Relaxed structures: Im-3m Li(110) on Pm-3m TbMg(110)

19 cells of Li(110) on 8 of TbMg(110), with [3-3-1] along [001]; the film is strained by +0.1% and +0.1% in the plane and +0.0% along its normal. The learned potential PET-MAD placed the film on the substrate, for up to three pairs of terminations. DFT then relaxed up to 6 Å on each side of the interface, with the rest of the substrate held and the rest of the film rigid, and the same atoms of each slab alone.

The interface (Li95Mg40Tb40), relaxed in r2SCAN+rVV10:
175
Lattice="7.577 0 0 0 21.431 0 0 0 36" pbc="T T F"
Mg 1.893 2.669 6.51
Mg 5.681 2.669 6.51
Mg 1.893 8.027 6.51
Mg 5.681 8.027 6.51
Mg 1.893 13.385 6.51
Mg 5.681 13.385 6.51
Mg 1.893 18.743 6.51
Mg 5.681 18.743 6.51
Tb -0.001 5.347 6.667
Tb 3.788 5.347 6.667
Tb -0.001 10.705 6.667
Tb 3.788 10.705 6.667
Tb -0.001 16.063 6.667
Tb 3.788 16.063 6.667
Tb -0.001 21.42 6.667
Tb 3.788 21.42 6.667
Tb 3.784 2.677 9.183
Tb 7.572 2.677 9.183
Tb 3.784 8.035 9.183
Tb 7.572 8.035 9.183
Tb 3.784 13.393 9.183
Tb 7.572 13.393 9.183
Tb 3.784 18.751 9.183
Tb 7.572 18.751 9.183
Mg 1.894 0 9.27
Mg 5.683 0 9.27
Mg 1.894 5.358 9.27
Mg 5.683 5.358 9.27
Mg 1.894 10.715 9.27
Mg 5.683 10.715 9.27
Mg 1.894 16.073 9.27
Mg 5.683 16.073 9.27
Tb 0 0 11.903
Tb 3.788 0 11.903
Mg 1.894 2.679 11.903
Mg 5.683 2.679 11.903
Tb 0 5.358 11.903
Tb 3.788 5.358 11.903
Mg 1.894 8.037 11.903
Mg 5.683 8.037 11.903
Tb 0 10.716 11.903
Tb 3.788 10.716 11.903
Mg 1.894 13.394 11.903
Mg 5.683 13.394 11.903
Tb 0 16.073 11.903
Tb 3.788 16.073 11.903
Mg 1.894 18.752 11.903
Mg 5.683 18.752 11.903
Mg 1.895 -0.001 14.535
Mg 5.689 5.346 14.537
Mg 1.907 5.374 14.518
Mg 5.681 10.721 14.533
Mg 1.887 16.071 14.539
Mg 5.667 16.089 14.534
Mg 5.683 0.01 14.562
Tb 0.025 2.683 14.607
Tb 3.777 2.678 14.606
Tb 3.807 8.046 14.596
Tb 7.574 8.039 14.645
Mg 1.892 10.723 14.573
Tb 3.788 13.4 14.637
Tb 7.55 13.399 14.597
Tb 0 18.761 14.59
Tb 3.776 18.758 14.625
Tb 3.792 5.299 17.132
Tb 0.04 5.375 17.139
Tb 7.552 16.138 17.137
Tb 0.021 0.005 17.172
Tb 3.772 0.031 17.177
Tb 7.546 10.655 17.181
Tb 3.817 10.784 17.185
Tb 3.766 16.078 17.168
Mg 5.728 2.673 17.256
Mg 2.019 8.064 17.31
Mg 1.767 13.389 17.29
Mg 1.874 18.749 17.346
Mg 5.675 18.819 17.3
Mg 1.891 2.686 17.392
Mg 5.621 7.965 17.402
Mg 5.728 13.455 17.409
Li 7.35 2.437 19.708
Li 4.306 3.037 19.717
Li 0.6 7.708 19.731
Li 3.838 18.925 19.672
Li 3.626 7.052 19.83
Li 3.049 13.503 19.767
Li 0.101 14.252 19.794
Li 2.351 0.994 19.937
Li 1.785 4.615 19.921
Li 6.068 5.461 19.913
Li 1.909 16.683 19.924
Li 6.693 17.95 19.854
Li 1.021 19.965 19.922
Li 5.662 21.325 19.927
Li 5.83 9.223 19.992
Li 2.918 9.802 20.003
Li 0.774 11.468 20.044
Li 5.468 12.1 19.999
Li 5.13 15.556 19.965
Li 3.265 20.737 22.239
Li 0.33 0.45 22.257
Li 5.11 1.667 22.302
Li 7.108 3.927 22.331
Li 4.198 4.969 22.255
Li 1.486 6.243 22.287
Li 6.256 7.229 22.32
Li 0.757 9.471 22.299
Li 2.896 11.748 22.304
Li 2.172 14.984 22.28
Li 7.014 16.192 22.292
Li 4.124 17.29 22.28
Li 6.076 19.549 22.337
Li 2.269 2.72 22.352
Li 5.615 10.619 22.446
Li 4.945 13.959 22.402
Li 1.33 18.464 22.402
Li 3.581 8.39 22.492
Li 0.067 12.858 22.483
Li 2.805 1.014 24.813
Li 0.013 2.142 24.813
Li 4.799 3.27 24.813
Li 2.007 4.397 24.813
Li 6.793 5.525 24.813
Li 4.001 6.653 24.813
Li 1.21 7.781 24.813
Li 5.995 8.909 24.813
Li 3.204 10.037 24.813
Li 0.412 11.165 24.813
Li 5.198 12.293 24.813
Li 2.406 13.421 24.813
Li 7.192 14.549 24.813
Li 4.4 15.677 24.813
Li 1.609 16.805 24.813
Li 6.394 17.933 24.813
Li 3.603 19.061 24.813
Li 0.811 20.189 24.813
Li 5.596 21.317 24.813
Li 0.412 0.452 27.228
Li 5.198 1.58 27.228
Li 2.406 2.708 27.228
Li 7.192 3.835 27.228
Li 4.4 4.963 27.228
Li 1.609 6.091 27.228
Li 6.394 7.219 27.228
Li 3.603 8.347 27.228
Li 0.811 9.475 27.228
Li 5.596 10.603 27.228
Li 2.805 11.731 27.228
Li 0.013 12.859 27.228
Li 4.799 13.987 27.228
Li 2.007 15.115 27.228
Li 6.793 16.243 27.228
Li 4.001 17.371 27.228
Li 1.21 18.499 27.228
Li 5.995 19.627 27.228
Li 3.204 20.755 27.228
Li 2.8 1.016 29.59
Li 0.009 2.144 29.59
Li 4.794 3.272 29.59
Li 2.003 4.399 29.59
Li 6.788 5.527 29.59
Li 3.997 6.655 29.59
Li 1.205 7.783 29.59
Li 5.991 8.911 29.59
Li 3.199 10.039 29.59
Li 0.408 11.167 29.59
Li 5.193 12.295 29.59
Li 2.401 13.423 29.59
Li 7.187 14.551 29.59
Li 4.396 15.679 29.59
Li 1.604 16.807 29.59
Li 6.389 17.935 29.59
Li 3.598 19.063 29.59
Li 0.806 20.191 29.59
Li 5.592 21.319 29.59

The strained slab of Im-3m Li(110) alone (Li95), relaxed in r2SCAN+rVV10:
95
Lattice="7.577 0 0 0 21.431 0 0 0 23.04" pbc="T T F"
Li 2.798 1.014 6.746
Li 0.006 2.142 6.746
Li 4.792 3.27 6.746
Li 2 4.397 6.746
Li 6.786 5.525 6.746
Li 3.994 6.653 6.746
Li 1.203 7.781 6.746
Li 5.988 8.909 6.746
Li 3.197 10.037 6.746
Li 0.405 11.165 6.746
Li 5.191 12.293 6.746
Li 2.399 13.421 6.746
Li 7.184 14.549 6.746
Li 4.393 15.677 6.746
Li 1.601 16.805 6.746
Li 6.387 17.933 6.746
Li 3.595 19.061 6.746
Li 0.804 20.189 6.746
Li 5.589 21.317 6.746
Li 0.411 0.45 9.106
Li 5.196 1.578 9.106
Li 2.405 2.705 9.106
Li 7.19 3.833 9.106
Li 4.399 4.961 9.106
Li 1.607 6.089 9.106
Li 6.393 7.217 9.106
Li 3.601 8.345 9.106
Li 0.809 9.473 9.106
Li 5.595 10.601 9.106
Li 2.804 11.729 9.106
Li 0.012 12.857 9.106
Li 4.797 13.985 9.106
Li 2.006 15.113 9.106
Li 6.791 16.241 9.106
Li 4 17.369 9.106
Li 1.208 18.497 9.106
Li 5.994 19.625 9.106
Li 3.202 20.753 9.106
Li 2.804 1.011 11.517
Li 0.012 2.139 11.517
Li 4.797 3.267 11.517
Li 2.006 4.395 11.517
Li 6.791 5.523 11.517
Li 4 6.651 11.517
Li 1.208 7.779 11.517
Li 5.994 8.906 11.517
Li 3.202 10.034 11.517
Li 0.411 11.162 11.517
Li 5.196 12.29 11.517
Li 2.405 13.418 11.517
Li 7.19 14.546 11.517
Li 4.399 15.674 11.517
Li 1.607 16.802 11.517
Li 6.393 17.93 11.517
Li 3.601 19.058 11.517
Li 0.809 20.186 11.517
Li 5.595 21.314 11.517
Li 0.411 0.449 13.932
Li 5.196 1.577 13.932
Li 2.405 2.705 13.932
Li 7.19 3.833 13.932
Li 4.399 4.961 13.932
Li 1.607 6.089 13.932
Li 6.393 7.217 13.932
Li 3.601 8.345 13.932
Li 0.81 9.473 13.932
Li 5.595 10.6 13.932
Li 2.804 11.728 13.932
Li 0.012 12.856 13.932
Li 4.798 13.984 13.932
Li 2.006 15.112 13.932
Li 6.791 16.24 13.932
Li 4 17.368 13.932
Li 1.208 18.496 13.932
Li 5.994 19.624 13.932
Li 3.202 20.752 13.932
Li 2.799 1.013 16.294
Li 0.007 2.141 16.294
Li 4.793 3.269 16.294
Li 2.001 4.397 16.294
Li 6.787 5.525 16.294
Li 3.995 6.653 16.294
Li 1.204 7.781 16.294
Li 5.989 8.909 16.294
Li 3.198 10.037 16.294
Li 0.406 11.164 16.294
Li 5.192 12.292 16.294
Li 2.4 13.42 16.294
Li 7.186 14.548 16.294
Li 4.394 15.676 16.294
Li 1.603 16.804 16.294
Li 6.388 17.932 16.294
Li 3.597 19.06 16.294
Li 0.805 20.188 16.294
Li 5.59 21.316 16.294
